Relaxed point defects in Bi3Se2S2 (C2/m)

Each is one defect in a periodic cell, named by the atoms that it adds and removes. Nearby atoms may have rearranged, and its site needn't be the most stable one. Unless it was free, the lattice is the bulk crystal's, which may come from another functional.

One Bi vacancy (Bi23S16Se16), relaxed in r2SCAN+rVV10:
55
Lattice="3.1966 8.8079 -6.0747 6.3933 0 -12.1493 -5.7386 17.6157 -18.2529" pbc="T T T"
Se 2.72 19.904 -30.486
Bi 3.642 17.616 -28.834
S 1.179 17.616 -27.645
S 1.24 21.937 -27.63
S 4.486 19.702 -27.105
Bi 1.892 15.528 -26.074
Bi 1.892 19.703 -26.074
Se -0.548 15.38 -24.355
Se -0.548 19.851 -24.355
Se 3.137 13.158 -24.25
Bi 5.148 15.451 -24.289
Se 3.098 17.616 -24.169
Bi 0.706 13.105 -22.603
Bi 0.657 17.616 -22.462
S -1.956 22.103 -21.556
S 5.759 10.895 -21.521
S -1.99 17.616 -21.541
S 1.4 15.41 -20.998
S 1.4 19.822 -20.998
Bi -1.319 15.348 -19.999
Bi -1.319 19.883 -19.999
Bi 6.342 13.105 -19.949
Se 3.938 8.808 -18.293
Se 3.911 13.158 -18.301
Se -3.673 15.327 -18.337
Bi 1.9 15.451 -18.262
Bi 1.951 10.973 -18.214
Se -0.059 13.266 -18.175
Se -0.087 17.616 -18.183
Se 7.524 11.096 -18.14
Bi 5.17 6.54 -16.478
Bi 5.17 11.075 -16.478
Bi -2.491 13.318 -16.528
S 2.451 6.602 -15.479
S 2.451 11.014 -15.479
S -1.908 15.529 -14.956
S 5.808 4.321 -14.921
S 5.842 8.808 -14.936
Bi 3.194 8.808 -14.015
Bi 3.145 13.318 -13.874
Se 0.753 8.808 -12.308
Bi -1.297 10.973 -12.188
Se 0.714 13.266 -12.227
Bi 6.393 4.425 -12.149
Se 4.4 6.572 -12.122
Se 4.4 11.044 -12.122
Bi 1.96 6.72 -10.403
Bi 1.96 10.895 -10.403
S -0.634 6.721 -9.372
S 2.611 4.487 -8.847
S 2.672 8.808 -8.832
Bi 0.209 8.808 -7.643
Bi 3.197 0 -6.075
Bi 3.197 4.382 -6.075
Se 1.131 6.519 -5.991

One Se vacancy (Bi24S16Se15), relaxed in r2SCAN+rVV10:
55
Lattice="3.1966 8.8079 -6.0747 6.3933 0 -12.1493 -5.7386 17.6157 -18.2529" pbc="T T T"
Se 2.626 19.879 -30.418
Bi 0.709 22.008 -30.396
Bi 0.867 17.616 -30.213
S 1.241 22.005 -27.654
S 0.731 17.616 -27.539
S 4.467 19.801 -27.106
Bi 1.851 15.526 -26.247
Bi 1.851 19.706 -26.247
Bi 5.02 15.307 -24.494
Se -0.55 15.403 -24.405
Se -0.55 19.828 -24.405
Se 3.084 17.616 -24.309
Bi -2.488 22.032 -24.321
Se -0.571 24.161 -24.344
Se 3.134 13.131 -24.181
Bi 0.687 17.616 -22.608
Bi 0.686 13.259 -22.439
S -1.956 22.035 -21.579
S 5.699 11.009 -21.479
S -2.001 17.616 -21.526
S 1.303 15.495 -20.948
S 1.303 19.737 -20.948
Bi 6.378 13.253 -19.954
Bi -1.354 15.567 -19.877
Bi -1.354 19.664 -19.877
Bi 1.823 11.117 -18.419
Se 3.913 8.808 -18.322
Se 3.995 13.138 -18.28
Se 7.587 10.983 -18.155
Se -0.062 13.292 -18.106
Bi 1.754 15.546 -18.086
Bi -0.5 17.616 -17.469
Bi 5.121 6.557 -16.547
Bi 5.121 11.059 -16.547
Bi -2.51 13.165 -16.365
S 2.495 6.602 -15.459
S 2.495 11.014 -15.459
S -1.927 15.43 -14.957
S 5.838 4.427 -14.939
S 5.806 8.808 -14.89
Bi 3.168 8.808 -13.947
Bi 3.182 13.171 -13.879
Se 0.786 8.808 -12.17
Bi 6.406 8.808 -12.239
Se 0.798 13.286 -12.205
Se 4.378 6.619 -12.053
Se 4.378 10.997 -12.053
Bi -1.443 10.878 -12.011
Bi 1.958 6.659 -10.385
Bi 1.958 10.957 -10.385
S -0.694 6.606 -9.33
S 2.642 4.381 -8.865
S 2.651 8.808 -8.832
Bi 0.002 8.808 -7.702
Se 1.194 6.633 -6.005
